Relaxed structures from a DFT study of an O vacancy near the interface of amorphous Al2O3 on bixbyite In2O3(001)

They can include metastable forms and reference structures, such as a clean host or a free molecule. Learned potentials proposed many of the starting structures, and made any amorphous part.

A reaction's end (Al44H2In48O137), relaxed in r2SCAN:
231
Lattice="10.1571 0 0 0 10.1571 0 0 0 26.5713" pbc="T T T"
O 6.538 4.036 0.117
O 1.92 4.579 0.177
O 3.826 9.422 0.337
In 2.588 7.663 0.851
In 0.052 4.953 1.027
In 0.143 9.803 1.046
In 7.847 2.673 1.135
In 2.695 2.861 1.127
In 5.258 0.529 1.23
In 5.288 5.421 1.202
In 7.541 7.714 1.192
O 9.267 1.22 2.105
O 1.135 6.422 2.116
O 4.188 4.027 2.224
O 3.914 6.754 2.238
O 6.289 9.076 2.165
O 1.653 9.166 2.37
O 3.576 1.427 2.478
O 8.71 4.138 2.475
O 9.042 8.63 2.477
O 6.455 1.707 2.614
O 1.338 3.616 2.62
O 6.689 6.31 2.581
H 3.765 9.164 2.581
H 4.225 9.368 3.134
In 7.772 0.076 3.337
In 2.633 5.211 3.278
In 0.483 7.75 3.639
In 4.894 2.657 3.74
In 9.922 2.693 3.654
In 2.448 0.35 3.864
In 5.383 7.612 3.857
In 7.792 5.215 4.069
O 6.441 3.61 4.835
O 1.728 6.315 4.839
O 9.133 6.817 4.814
O 8.736 1.221 4.869
O 1.279 1.792 4.868
O 3.661 4.079 4.914
O 6.716 9.148 4.892
O 4.041 1.164 5.189
O 1.399 9.134 5.153
O 9.21 4.026 5.261
O 6.431 6.343 5.351
In 2.869 7.691 6.082
In 0.181 0.466 6.226
In 2.709 2.68 6.247
In 7.809 2.672 6.235
In 0.199 5.578 6.217
In 7.794 7.756 6.245
In 5.26 4.823 6.267
In 5.282 9.981 6.274
O 6.359 1.361 7.204
O 1.295 4.037 7.224
O 9.242 9.094 7.171
O 4.186 6.369 7.256
O 3.706 9.172 7.51
O 1.753 1.253 7.577
O 9.153 1.704 7.648
O 6.851 4.084 7.592
O 8.804 6.34 7.578
O 1.436 6.835 7.583
O 4.053 3.606 7.684
O 6.479 8.745 7.676
In 7.81 0.153 8.431
In 2.717 5.241 8.443
In 10.037 7.76 8.749
In 0.534 2.691 8.772
In 5.616 2.696 8.813
In 4.913 7.768 8.769
In 2.726 0.144 9.094
In 7.818 5.236 9.105
O 4.053 1.722 9.947
O 9.16 3.652 9.888
O 6.468 6.81 9.855
O 1.384 8.748 9.89
O 8.79 9.195 9.939
O 6.842 1.272 9.96
O 1.753 4.121 9.995
O 3.671 6.372 9.993
O 6.41 4.061 10.334
O 9.251 6.429 10.338
O 4.133 9.144 10.311
O 1.294 1.352 10.352
In 5.231 0.526 11.336
In 7.83 2.711 11.298
In 0.182 4.877 11.318
In 5.294 5.61 11.303
In 2.724 7.82 11.312
In 7.78 7.785 11.285
In 0.163 9.989 11.31
In 2.71 2.677 11.354
O 4.167 4.041 12.187
O 6.325 9.132 12.23
O 9.228 1.374 12.387
O 1.271 6.433 12.351
O 6.456 1.816 12.64
O 6.844 6.374 12.626
O 8.794 4.126 12.667
O 4.064 6.886 12.705
O 9.136 8.765 12.657
O 1.718 9.193 12.669
O 1.401 3.652 12.777
O 3.647 1.318 12.86
In 7.717 0.139 13.424
In 2.765 5.284 13.399
In 4.955 2.769 13.844
In 0.439 7.736 13.821
In 10.016 2.75 13.944
In 5.537 7.772 13.94
In 7.909 5.327 14.178
In 2.564 0.094 14.288
O 3.912 4.332 14.844
O 8.952 6.997 14.91
O 6.998 8.99 14.88
O 4.17 9.086 15.013
O 1.084 1.446 15.115
O 6.744 3.598 15.072
O 8.697 1.145 15.205
O 5.808 1.293 15.195
O 2.121 6.318 15.245
O 6.14 6.184 15.274
O 9.378 4.181 15.385
O 1.121 8.94 15.448
Al 7.272 2.028 15.786
Al 8.005 8.094 15.944
Al 4.774 0.208 16.077
Al 10.147 0.2 16.11
Al 6.006 4.745 16.233
O 3.348 1.216 16.325
Al 3.102 4.987 16.303
O 1.653 3.925 16.457
Al 1.723 7.365 16.669
Al 1.913 2.133 16.777
Al 0.093 4.805 16.77
O 9.134 9.079 16.924
O 4.643 4.106 17.167
O 0.19 6.533 17.259
O 7.043 7.647 17.349
O 7.462 4.892 17.372
O 5.642 9.99 17.528
O 0.605 1.12 17.556
O 7.335 2.103 17.552
O 3.039 6.262 17.594
O 1.438 8.584 17.995
Al 9.844 8.129 18.343
Al 8.012 3.515 18.422
O 9.786 3.986 18.381
Al 7.455 6.322 18.383
O 2.414 2.82 18.537
Al 5.864 8.435 18.478
Al 4.14 3.232 18.603
Al 6.527 0.876 18.709
O 4.179 8.23 18.952
O 5.939 6.51 19.232
Al 0.715 0.714 19.291
Al 3.782 6.425 19.303
Al 2.572 8.767 19.309
O 4.996 1.832 19.386
O 8.764 6.968 19.422
Al 1.081 3.589 19.482
O 6.821 9.432 19.572
O 9.722 9.516 19.631
O 6.893 3.932 19.702
O 4.188 4.592 19.712
O 2.413 0.291 19.785
O 7.691 1.465 20.034
O 2.175 7.254 20.108
O 0.254 2.18 20.211
O 1.801 4.724 20.629
Al 5.883 5.293 20.603
Al 8.204 9.867 20.665
Al 3.919 1.014 20.778
Al 6.476 2.575 20.914
O 4.364 6.362 21.194
Al 8.48 6.831 21.232
Al 1.533 6.314 21.444
O 3.073 2.434 21.533
Al 3.603 4.224 21.495
Al 9.287 2.291 21.639
O 5.535 1.216 21.735
O 7.236 5.725 21.689
O 5.419 3.935 21.779
O 7.832 8.407 21.795
O 3.712 9.49 21.769
O 9.976 6.17 21.937
O 9.124 0.553 22.038
O 7.763 2.996 22.085
Al 3.977 7.731 22.22
O 0.192 3.402 22.575
O 2.325 7.317 22.735
O 1.444 0.945 22.946
Al 1.874 2.813 22.924
Al 6.882 4.229 23.084
O 2.778 4.48 23.067
Al 2.895 10.146 23.186
Al 10.119 0.056 23.405
Al 9.908 4.986 23.359
Al 6.899 8.302 23.352
Al 5.686 1.18 23.484
O 5.181 7.758 23.525
O 0.059 8.543 23.921
O 6.857 10.02 23.991
O 4.061 0.906 24.117
O 8.387 4.69 24.132
O 6.133 2.729 24.155
O 6.071 5.389 24.152
O 7.909 7.364 24.421
O 0.84 5.85 24.476
Al 1.693 7.643 24.457
O 2.469 9.289 24.611
O 1.667 3.022 24.695
O 9.447 1.022 24.788
Al 4.819 6.367 24.906
Al 2.387 4.803 25.009
Al 7.447 5.78 25.265
O 3.102 6.773 25.314
Al 7.881 0.335 25.385
Al 9.394 7.761 25.388
Al 0.426 2.189 25.605
Al 5.305 3.239 25.623
O 4.174 4.601 25.55
Al 3.177 0.423 25.744
O 6.017 6.75 26.282
O 0.835 8.029 26.271
O 8.566 9.13 26.314
O 4.215 1.964 26.418
O 1.547 1.093 26.538
O 6.899 1.184 26.504
O 8.75 6.33 26.537
O 9.558 3.189 26.566

A reaction's end (Al44H2In48O137), relaxed in r2SCAN:
231
Lattice="10.1571 0 0 0 10.1571 0 0 0 26.5713" pbc="T T T"
O 9.571 3.198 0.005
O 6.551 4.039 0.119
O 1.935 4.587 0.187
O 3.838 9.441 0.34
In 2.611 7.745 0.919
In 0.072 4.955 1.045
In 7.854 2.681 1.141
In 2.705 2.873 1.14
In 0.157 9.822 1.054
In 5.286 5.427 1.176
In 7.59 7.717 1.154
In 5.229 0.541 1.281
O 9.271 1.229 2.104
O 1.16 6.431 2.137
O 6.334 9.092 2.107
O 4.191 4.06 2.234
O 3.943 6.778 2.269
O 1.64 9.153 2.373
O 3.602 1.462 2.48
O 8.723 4.139 2.485
O 6.709 6.332 2.525
O 9.042 8.639 2.494
O 6.467 1.72 2.636
O 1.345 3.639 2.629
In 7.779 0.098 3.33
In 2.632 5.231 3.304
In 5.404 7.768 3.636
H 4.164 9.309 3.564
In 4.896 2.684 3.747
In 9.968 2.665 3.655
In 0.47 7.744 3.654
In 2.652 0.19 3.86
In 7.764 5.228 4.044
O 1.348 1.686 4.804
O 6.439 3.641 4.84
O 9.094 6.815 4.814
O 8.744 1.214 4.873
O 3.649 4.115 4.916
O 1.664 6.282 4.88
O 6.651 9.172 4.876
H 4.099 7.61 5.045
O 9.204 4.009 5.246
O 1.407 9.077 5.189
O 4.097 1.261 5.269
O 6.356 6.399 5.258
In 0.2 0.451 6.194
In 2.693 2.673 6.219
In 7.807 2.685 6.227
In 5.24 4.871 6.247
In 0.14 5.546 6.231
In 2.695 7.647 6.235
In 7.737 7.758 6.211
In 5.283 10.031 6.293
O 9.217 9.093 7.148
O 6.386 1.379 7.222
O 1.279 4.016 7.221
O 4.146 6.352 7.313
O 3.69 9.169 7.476
O 1.742 1.242 7.572
O 9.157 1.703 7.63
O 6.829 4.109 7.578
O 8.748 6.352 7.569
O 4.041 3.6 7.673
O 1.364 6.771 7.666
O 6.452 8.758 7.665
In 7.813 0.166 8.42
In 2.715 5.19 8.473
In 0.519 2.676 8.768
In 5.603 2.709 8.804
In 4.899 7.765 8.768
In 9.977 7.766 8.758
In 2.711 0.145 9.086
In 7.793 5.237 9.106
O 4.04 1.721 9.94
O 9.143 3.652 9.881
O 6.448 6.818 9.86
O 1.363 8.747 9.876
O 8.765 9.2 9.939
O 6.83 1.276 9.956
O 1.732 4.101 10.007
O 3.65 6.364 10.012
O 6.392 4.065 10.333
O 9.222 6.427 10.342
O 4.116 9.144 10.293
O 1.282 1.346 10.352
In 5.221 0.528 11.325
In 7.816 2.712 11.295
In 0.164 4.874 11.317
In 5.275 5.612 11.31
In 2.704 7.818 11.306
In 7.758 7.786 11.294
In 0.15 9.989 11.31
In 2.696 2.667 11.362
O 4.152 4.038 12.187
O 6.306 9.135 12.231
O 1.253 6.431 12.349
O 9.214 1.374 12.385
O 6.442 1.818 12.637
O 6.827 6.373 12.631
O 8.779 4.125 12.666
O 4.047 6.891 12.71
O 9.122 8.766 12.654
O 1.709 9.192 12.664
O 1.385 3.651 12.777
O 3.64 1.313 12.858
In 7.701 0.143 13.426
In 2.75 5.282 13.399
In 4.945 2.768 13.848
In 0.43 7.739 13.82
In 10.005 2.749 13.945
In 5.523 7.77 13.948
In 7.9 5.328 14.181
In 2.558 0.092 14.289
O 3.894 4.323 14.84
O 8.945 6.999 14.907
O 6.993 8.988 14.878
O 4.164 9.087 15.019
O 1.081 1.449 15.113
O 6.738 3.6 15.076
O 8.693 1.149 15.203
O 5.806 1.291 15.193
O 2.121 6.322 15.245
O 6.13 6.182 15.279
O 9.374 4.186 15.383
O 1.116 8.944 15.443
Al 7.267 2.03 15.787
Al 8.005 8.1 15.945
Al 4.771 0.21 16.081
Al 10.146 0.206 16.111
Al 6.013 4.747 16.245
O 3.346 1.221 16.321
Al 3.1 4.988 16.303
O 1.648 3.929 16.456
Al 1.724 7.365 16.671
Al 1.913 2.139 16.777
Al 0.089 4.808 16.771
O 9.134 9.086 16.923
O 4.642 4.108 17.165
O 0.187 6.538 17.255
O 7.049 7.649 17.349
O 7.469 4.895 17.376
O 5.643 9.99 17.529
O 0.607 1.126 17.556
O 7.333 2.108 17.551
O 3.035 6.261 17.596
O 1.443 8.588 17.993
Al 9.847 8.138 18.345
Al 8.017 3.514 18.427
O 9.789 3.99 18.384
Al 7.467 6.327 18.387
O 2.417 2.829 18.536
Al 5.869 8.433 18.484
Al 4.143 3.238 18.606
Al 6.527 0.879 18.711
O 4.181 8.229 18.95
O 5.954 6.52 19.236
Al 0.721 0.725 19.294
Al 3.774 6.428 19.309
Al 2.576 8.775 19.308
O 4.997 1.836 19.384
O 8.775 6.978 19.424
Al 1.088 3.6 19.486
O 6.826 9.436 19.574
O 9.727 9.527 19.63
O 6.896 3.939 19.702
O 4.196 4.601 19.712
O 2.418 0.299 19.783
O 7.695 1.472 20.027
O 2.176 7.264 20.111
O 0.262 2.191 20.214
O 1.812 4.737 20.63
Al 5.893 5.303 20.604
Al 8.211 9.879 20.666
Al 3.928 1.023 20.782
Al 6.488 2.584 20.916
O 4.369 6.371 21.194
Al 8.493 6.84 21.236
O 3.083 2.445 21.535
Al 3.615 4.234 21.498
Al 1.546 6.326 21.456
Al 9.306 2.303 21.649
O 5.548 1.226 21.735
O 7.249 5.733 21.686
O 5.431 3.945 21.78
O 7.846 8.419 21.796
O 3.721 9.503 21.768
O 9.988 6.181 21.943
O 9.136 0.564 22.039
O 7.777 3.005 22.082
Al 3.991 7.744 22.222
O 0.209 3.415 22.579
O 2.341 7.33 22.742
Al 1.89 2.826 22.935
O 1.455 0.958 22.954
Al 6.896 4.237 23.085
O 2.793 4.492 23.07
Al 2.906 0.001 23.189
Al 10.128 0.07 23.412
Al 9.926 4.998 23.367
Al 6.917 8.316 23.357
Al 5.7 1.19 23.485
O 5.2 7.772 23.52
O 0.085 8.559 23.924
O 6.871 10.032 23.997
O 4.072 0.926 24.112
O 8.401 4.697 24.13
O 6.086 5.401 24.146
O 6.15 2.738 24.157
O 7.932 7.375 24.42
O 0.854 5.867 24.482
Al 1.725 7.656 24.477
O 2.496 9.302 24.616
O 1.68 3.038 24.703
O 9.453 1.038 24.792
Al 4.837 6.379 24.9
Al 2.407 4.826 25.024
Al 7.465 5.79 25.257
O 3.125 6.774 25.316
Al 7.887 0.35 25.399
Al 9.429 7.766 25.381
Al 0.438 2.203 25.61
Al 5.32 3.236 25.629
O 4.198 4.608 25.562
Al 3.196 0.443 25.745
O 6.037 6.761 26.272
O 0.865 8.036 26.279
O 8.596 9.14 26.31
O 4.221 1.974 26.419
O 1.558 1.104 26.542
O 6.898 1.184 26.525
O 8.781 6.332 26.524

A reaction's end (Al44H2In48O137), relaxed in r2SCAN:
231
Lattice="10.1571 0 0 0 10.1571 0 0 0 26.5713" pbc="T T T"
O 6.482 4.053 0.116
O 1.909 4.577 0.208
O 3.82 9.46 0.356
In 2.591 7.699 0.875
In 0.136 9.829 1.043
In 7.834 2.695 1.12
In 0.038 4.971 1.056
In 5.263 0.558 1.232
In 2.678 2.862 1.155
In 7.539 7.743 1.201
In 5.306 5.453 1.254
O 9.26 1.243 2.101
O 1.135 6.441 2.128
O 4.178 4.05 2.228
O 6.285 9.1 2.17
O 3.912 6.779 2.266
O 1.646 9.194 2.375
O 3.573 1.444 2.494
O 8.689 4.149 2.479
O 9.04 8.654 2.487
O 6.452 1.733 2.615
O 1.323 3.636 2.641
O 6.697 6.343 2.605
H 3.777 9.196 2.584
H 4.224 9.389 3.15
In 7.765 0.096 3.34
In 2.626 5.229 3.293
In 0.475 7.769 3.647
In 4.889 2.673 3.749
In 9.909 2.701 3.662
In 2.446 0.36 3.879
In 5.376 7.635 3.885
In 7.787 5.226 4.087
O 6.434 3.622 4.845
O 9.127 6.828 4.822
O 8.729 1.232 4.875
O 1.271 1.8 4.876
O 3.654 4.089 4.922
O 1.72 6.329 4.85
O 6.716 9.162 4.902
O 4.037 1.175 5.2
O 1.392 9.143 5.162
O 9.203 4.034 5.269
O 6.423 6.352 5.366
In 2.858 7.7 6.098
In 0.173 0.473 6.235
In 7.801 2.678 6.245
In 0.192 5.585 6.227
In 2.701 2.687 6.256
In 5.253 4.83 6.28
In 7.79 7.764 6.256
In 5.275 9.987 6.285
O 6.353 1.365 7.213
O 1.286 4.041 7.231
O 9.238 9.099 7.181
O 4.175 6.374 7.265
O 3.698 9.177 7.521
O 1.746 1.256 7.585
O 6.842 4.086 7.6
O 8.796 6.343 7.587
O 1.427 6.839 7.594
O 9.145 1.707 7.654
O 4.045 3.609 7.693
O 6.47 8.749 7.686
In 7.803 0.155 8.442
In 2.707 5.242 8.453
In 0.527 2.69 8.781
In 5.605 2.694 8.822
In 4.906 7.769 8.78
In 10.028 7.759 8.761
In 2.714 0.141 9.105
In 7.811 5.233 9.114
O 9.148 3.646 9.893
O 6.458 6.805 9.862
O 1.375 8.743 9.902
O 8.781 9.191 9.949
O 6.83 1.267 9.97
O 4.043 1.716 9.952
O 1.744 4.116 10.002
O 3.662 6.369 10
O 6.401 4.055 10.34
O 9.242 6.424 10.346
O 4.122 9.139 10.322
O 1.283 1.346 10.361
In 5.22 0.519 11.347
In 7.817 2.702 11.307
In 0.171 4.868 11.325
In 5.282 5.6 11.309
In 2.714 7.812 11.324
In 7.771 7.778 11.294
In 0.155 9.982 11.324
In 2.702 2.668 11.363
O 4.16 4.027 12.192
O 6.315 9.121 12.24
O 9.213 1.362 12.395
O 1.26 6.423 12.359
O 6.833 6.364 12.629
O 6.446 1.805 12.654
O 8.78 4.115 12.666
O 4.054 6.871 12.711
O 9.127 8.756 12.667
O 1.708 9.18 12.684
O 1.385 3.639 12.777
O 3.639 1.3 12.864
In 7.704 0.124 13.44
In 2.754 5.27 13.401
In 0.428 7.723 13.833
In 4.94 2.745 13.863
In 10.006 2.732 13.945
In 5.532 7.754 13.947
In 7.892 5.311 14.178
In 2.566 0.072 14.303
O 3.871 4.292 14.842
O 8.936 6.983 14.909
O 6.99 8.971 14.896
O 4.166 9.05 15.02
O 1.07 1.42 15.111
O 6.728 3.576 15.087
O 8.686 1.126 15.218
O 5.799 1.258 15.212
O 6.124 6.161 15.276
O 2.116 6.298 15.257
O 9.358 4.166 15.37
O 1.118 8.912 15.471
Al 7.257 2.004 15.798
Al 7.999 8.075 15.961
Al 4.774 0.161 16.096
Al 10.137 0.176 16.116
Al 6.008 4.733 16.25
O 3.341 1.177 16.301
Al 3.076 4.959 16.304
O 1.627 3.893 16.454
Al 1.7 7.338 16.686
Al 1.91 2.1 16.764
Al 0.07 4.782 16.758
O 9.133 9.058 16.938
O 4.631 4.088 17.153
O 0.156 6.509 17.248
O 7.451 4.875 17.388
O 7.048 7.623 17.369
O 0.609 1.087 17.555
O 7.306 2.071 17.565
O 2.97 6.207 17.622
O 5.605 9.935 17.57
O 1.438 8.532 18.043
O 9.757 3.942 18.349
Al 7.988 3.486 18.426
Al 7.502 6.308 18.403
Al 9.842 8.106 18.367
O 2.423 2.773 18.51
Al 5.85 8.361 18.542
Al 4.14 3.211 18.587
Al 6.51 0.838 18.727
O 4.147 8.142 18.991
Al 0.713 0.686 19.29
O 6.04 6.543 19.312
O 4.99 1.822 19.399
Al 1.061 3.554 19.416
Al 3.623 6.363 19.351
O 8.811 6.941 19.449
Al 2.553 8.724 19.38
O 6.804 9.413 19.606
O 9.711 9.503 19.637
O 6.889 3.917 19.718
O 4.211 4.584 19.682
O 2.408 0.269 19.801
O 7.689 1.453 20.051
O 0.248 2.159 20.193
O 2.147 7.23 20.222
O 1.803 4.72 20.472
Al 5.897 5.305 20.617
Al 8.204 9.834 20.679
Al 3.905 1.006 20.79
Al 6.448 2.568 20.92
O 4.331 6.327 21.21
Al 8.524 6.792 21.259
Al 3.599 4.221 21.431
O 3.068 2.448 21.549
Al 9.23 2.269 21.589
Al 1.619 6.165 21.595
O 5.513 1.213 21.744
O 7.261 5.692 21.722
O 5.394 3.941 21.785
O 7.852 8.372 21.809
O 3.703 9.496 21.783
O 9.117 0.539 22.039
O 10.01 6.127 21.985
O 7.723 2.967 22.102
Al 3.965 7.732 22.22
O 0.121 3.388 22.538
O 2.553 4.655 22.847
O 2.34 7.357 22.807
Al 1.802 2.843 22.853
O 1.44 0.964 22.952
Al 6.882 4.229 23.094
Al 2.888 -0.001 23.205
Al 10.115 0.072 23.412
Al 9.894 4.965 23.393
Al 6.904 8.29 23.358
Al 5.69 1.18 23.49
O 5.179 7.753 23.52
O 0.049 8.564 23.945
O 6.862 10.017 23.991
O 4.068 0.909 24.131
O 6.124 2.731 24.163
O 8.377 4.67 24.17
O 6.071 5.393 24.164
O 7.904 7.357 24.441
O 0.796 5.881 24.534
Al 1.687 7.693 24.494
O 1.639 3.111 24.629
O 2.446 9.336 24.648
O 9.449 1.047 24.794
Al 4.795 6.364 24.898
Al 2.316 4.863 25.058
Al 7.433 5.779 25.285
Al 7.884 0.345 25.384
O 4.099 4.593 25.387
O 3.083 6.803 25.373
Al 9.39 7.759 25.4
Al 0.427 2.239 25.582
Al 5.258 3.273 25.592
Al 3.179 0.46 25.755
O 5.984 6.746 26.292
O 0.823 8.059 26.301
O 8.56 9.139 26.318
O 4.204 2 26.425
O 1.552 1.158 26.526
O 6.905 1.189 26.509
O 9.554 3.22 26.563
O 8.731 6.339 26.565

A reaction's end (Al44H2In48O137), relaxed in r2SCAN:
231
Lattice="10.1571 0 0 0 10.1571 0 0 0 26.5713" pbc="T T T"
O 9.57 3.24 0.001
O 6.471 4.053 0.122
O 1.928 4.574 0.251
O 3.838 9.497 0.358
In 2.632 7.789 0.942
In 0.155 9.853 1.049
In 7.84 2.705 1.12
In 0.054 4.975 1.093
In 2.686 2.86 1.19
In 7.591 7.755 1.161
In 5.244 0.578 1.278
In 5.32 5.465 1.252
O 9.268 1.256 2.097
O 6.33 9.116 2.115
O 4.182 4.084 2.241
O 1.166 6.453 2.151
O 3.95 6.806 2.308
O 1.638 9.191 2.376
O 3.611 1.474 2.502
O 8.697 4.149 2.49
O 9.044 8.669 2.502
O 6.47 1.749 2.636
O 6.733 6.373 2.554
O 1.329 3.658 2.664
In 7.777 0.12 3.334
In 2.63 5.25 3.323
H 4.163 9.326 3.573
In 9.953 2.67 3.67
In 0.467 7.768 3.662
In 5.407 7.801 3.666
In 4.897 2.699 3.762
In 2.653 0.2 3.881
In 7.764 5.241 4.068
O 1.342 1.692 4.813
O 9.094 6.827 4.822
O 8.739 1.226 4.879
O 6.436 3.654 4.851
O 3.646 4.122 4.927
O 1.663 6.299 4.893
O 6.654 9.193 4.889
H 4.111 7.655 5.085
O 1.403 9.085 5.198
O 4.097 1.27 5.283
O 9.197 4.018 5.255
O 6.35 6.41 5.273
In 0.195 0.455 6.205
In 2.687 2.677 6.231
In 7.8 2.691 6.242
In 0.138 5.553 6.242
In 7.734 7.765 6.225
In 5.234 4.878 6.263
In 2.687 7.656 6.254
In 5.275 10.034 6.312
O 6.381 1.382 7.233
O 1.27 4.016 7.225
O 9.213 9.095 7.157
O 4.134 6.354 7.323
O 3.681 9.173 7.493
O 1.735 1.242 7.581
O 9.149 1.702 7.636
O 6.819 4.109 7.585
O 8.739 6.35 7.575
O 4.034 3.602 7.683
O 1.355 6.771 7.676
O 6.443 8.759 7.676
In 7.806 0.164 8.433
In 2.704 5.187 8.483
In 0.511 2.673 8.777
In 5.589 2.703 8.816
In 4.889 7.762 8.782
In 9.966 7.76 8.771
In 2.697 0.139 9.102
In 7.784 5.23 9.116
O 4.028 1.708 9.945
O 9.127 3.639 9.884
O 6.436 6.806 9.864
O 1.351 8.738 9.887
O 8.753 9.191 9.947
O 6.814 1.264 9.968
O 1.722 4.09 10.01
O 3.638 6.356 10.018
O 6.381 4.053 10.337
O 9.21 6.417 10.349
O 4.102 9.132 10.306
O 1.267 1.335 10.361
In 5.206 0.514 11.342
In 7.797 2.695 11.306
In 0.146 4.856 11.322
In 5.258 5.593 11.315
In 2.691 7.803 11.318
In 7.743 7.775 11.301
In 0.138 9.977 11.324
In 2.686 2.65 11.371
O 4.144 4.013 12.188
O 6.291 9.117 12.243
O 9.192 1.353 12.392
O 1.236 6.412 12.352
O 6.809 6.357 12.629
O 6.428 1.799 12.658
O 8.756 4.106 12.66
O 4.033 6.866 12.714
O 9.106 8.752 12.659
O 1.692 9.17 12.676
O 1.36 3.628 12.77
O 3.628 1.28 12.86
In 7.682 0.118 13.446
In 2.734 5.257 13.392
In 0.407 7.716 13.823
In 4.922 2.726 13.877
In 9.989 2.719 13.942
In 5.515 7.741 13.955
In 7.87 5.301 14.173
In 2.561 0.051 14.304
O 3.811 4.239 14.829
O 8.915 6.978 14.892
O 6.981 8.957 14.902
O 4.155 9.03 15.026
O 1.062 1.403 15.097
O 6.711 3.565 15.101
O 8.678 1.122 15.216
O 5.794 1.232 15.224
O 2.119 6.287 15.25
O 6.099 6.141 15.271
O 9.335 4.159 15.356
O 1.101 8.899 15.46
Al 7.247 1.994 15.802
Al 7.999 8.07 15.97
Al 4.771 0.13 16.111
Al 10.133 0.171 16.111
O 3.337 1.158 16.286
Al 6.024 4.735 16.274
Al 3.049 4.929 16.295
O 1.594 3.869 16.43
Al 1.911 2.089 16.744
Al 0.049 4.774 16.741
Al 1.671 7.31 16.677
O 9.133 9.061 16.943
O 4.624 4.09 17.134
O 0.114 6.506 17.218
O 7.461 4.871 17.405
O 7.057 7.6 17.373
O 0.621 1.08 17.546
O 7.298 2.056 17.567
O 2.855 6.13 17.642
O 5.573 9.89 17.601
O 1.459 8.511 18.033
O 9.758 3.937 18.335
Al 7.994 3.467 18.429
Al 7.582 6.315 18.416
Al 9.864 8.13 18.379
O 2.443 2.778 18.484
Al 4.164 3.201 18.574
Al 5.849 8.294 18.592
Al 6.507 0.811 18.73
O 4.136 8.003 18.995
Al 0.747 0.704 19.285
O 5.005 1.814 19.39
Al 1.088 3.586 19.373
Al 3.365 6.232 19.402
O 6.195 6.59 19.409
Al 2.59 8.721 19.365
O 8.891 6.95 19.462
O 6.812 9.404 19.616
O 9.735 9.531 19.627
O 6.919 3.909 19.73
O 4.275 4.57 19.667
O 2.449 0.274 19.774
O 7.711 1.449 20.047
O 0.293 2.189 20.181
O 1.873 4.867 20.286
O 2.092 7.319 20.296
Al 5.93 5.314 20.607
Al 8.228 9.834 20.674
Al 3.923 1.02 20.784
Al 6.478 2.567 20.924
O 4.278 6.273 21.223
Al 8.551 6.786 21.265
Al 3.672 4.252 21.432
O 3.088 2.485 21.523
Al 9.252 2.273 21.569
Al 1.645 6.174 21.645
O 5.528 1.225 21.742
O 7.294 5.679 21.746
O 5.433 3.947 21.796
O 7.887 8.373 21.811
O 3.724 9.506 21.78
O 9.155 0.544 22.027
O 10.036 6.121 22.004
O 7.748 2.954 22.112
Al 3.976 7.73 22.202
O 0.138 3.401 22.505
O 2.494 4.689 22.725
Al 1.815 2.868 22.829
O 2.378 7.37 22.857
O 1.473 0.987 22.954
Al 6.922 4.239 23.093
Al 2.915 0.007 23.207
Al 10.142 0.093 23.413
Al 9.933 4.963 23.407
Al 6.931 8.297 23.353
Al 5.717 1.192 23.488
O 5.207 7.748 23.494
O 0.087 8.586 23.953
O 6.885 10.025 23.99
O 4.091 0.934 24.123
O 6.154 2.737 24.169
O 8.413 4.672 24.181
O 6.103 5.395 24.172
O 7.934 7.371 24.444
Al 1.732 7.723 24.536
O 1.634 3.171 24.608
O 0.825 5.898 24.555
O 2.476 9.367 24.663
O 9.465 1.072 24.79
Al 4.815 6.372 24.89
Al 2.313 4.902 25.129
O 4.093 4.599 25.322
Al 7.465 5.792 25.277
Al 7.9 0.364 25.388
O 3.116 6.823 25.426
Al 9.432 7.771 25.392
Al 0.443 2.271 25.577
Al 5.26 3.287 25.578
Al 3.207 0.498 25.754
O 6.003 6.752 26.286
O 0.856 8.075 26.314
O 8.597 9.155 26.31
O 4.209 2.028 26.422
O 1.57 1.193 26.521
O 6.915 1.183 26.53
O 8.768 6.346 26.557
